Relaxed structures: Im-3m V(110) on F-43m GaSb(110)

4 cells of V(110) on 1 of GaSb(110), with [1-10] along [1-10]; the film is strained by +2.5% and +2.5% in the plane and −4.0% along its normal. The learned potential PET-MAD placed the film on the substrate, for up to three pairs of terminations. DFT then relaxed up to 6 Å on each side of the interface, with the rest of the substrate held and the rest of the film rigid, and the same atoms of each slab alone.

The interface (Ga11Sb11V24), relaxed in r2SCAN+rVV10:
46
Lattice="4.3202 0 0 0 6.1097 0 0 0 48" pbc="T T F"
Sb 2.155 1.736 6.985
Ga 4.313 0.458 7.765
Ga 2.165 3.026 9.323
Sb 0.003 4.568 9.45
Ga 0.003 0.015 11.594
Sb 2.163 1.552 11.558
Ga 2.16 3.055 13.739
Sb 0 4.582 13.739
Ga 0 0 15.899
Sb 2.16 1.527 15.899
Ga 2.16 3.055 18.059
Sb 0 4.582 18.059
Ga 0 0 20.22
Sb 2.16 1.527 20.22
Ga 2.16 3.055 22.38
Sb 0 4.582 22.38
Ga 4.317 -0.001 24.542
Sb 2.157 1.522 24.531
Ga 2.156 3.087 26.65
Sb 4.316 4.605 26.721
Sb 2.153 1.667 28.901
Ga 4.315 5.818 29.051
V 4.312 1.571 30.932
V 2.154 5.969 30.984
V 2.153 3.108 31.116
V 4.312 4.482 31.181
V 2.152 1.472 32.993
V 4.312 6.103 33.004
V 4.312 2.982 33.058
V 2.152 4.577 33.079
V 4.312 1.487 35.036
V 2.152 3.011 35.038
V 4.312 4.565 35.038
V 2.152 6.098 35.042
V 2.152 1.5 37.035
V 4.313 3.027 37.035
V 2.152 4.555 37.035
V 4.313 6.082 37.035
V 4.315 1.493 39.108
V 2.155 3.021 39.108
V 4.315 4.548 39.108
V 2.155 6.076 39.108
V 2.159 1.489 40.989
V 4.319 3.017 40.989
V 2.159 4.544 40.989
V 4.319 6.072 40.989

The strained slab of Im-3m V(110) alone (V24), relaxed in r2SCAN+rVV10:
24
Lattice="4.3202 0 0 0 6.1097 0 0 0 23.04" pbc="T T F"
V 4.311 1.506 6.624
V 2.151 3.033 6.624
V 4.311 4.56 6.624
V 2.151 6.088 6.624
V 2.151 1.507 8.508
V 4.311 3.034 8.508
V 2.151 4.562 8.508
V 4.311 6.089 8.508
V 4.311 1.508 10.542
V 2.151 3.036 10.542
V 4.311 4.563 10.542
V 2.151 6.09 10.542
V 2.151 1.507 12.52
V 4.311 3.034 12.52
V 2.151 4.561 12.52
V 4.311 6.089 12.52
V 4.313 1.5 14.593
V 2.153 3.027 14.593
V 4.313 4.555 14.593
V 2.153 6.082 14.593
V 2.157 1.496 16.474
V 4.317 3.024 16.474
V 2.157 4.551 16.474
V 4.317 6.078 16.474
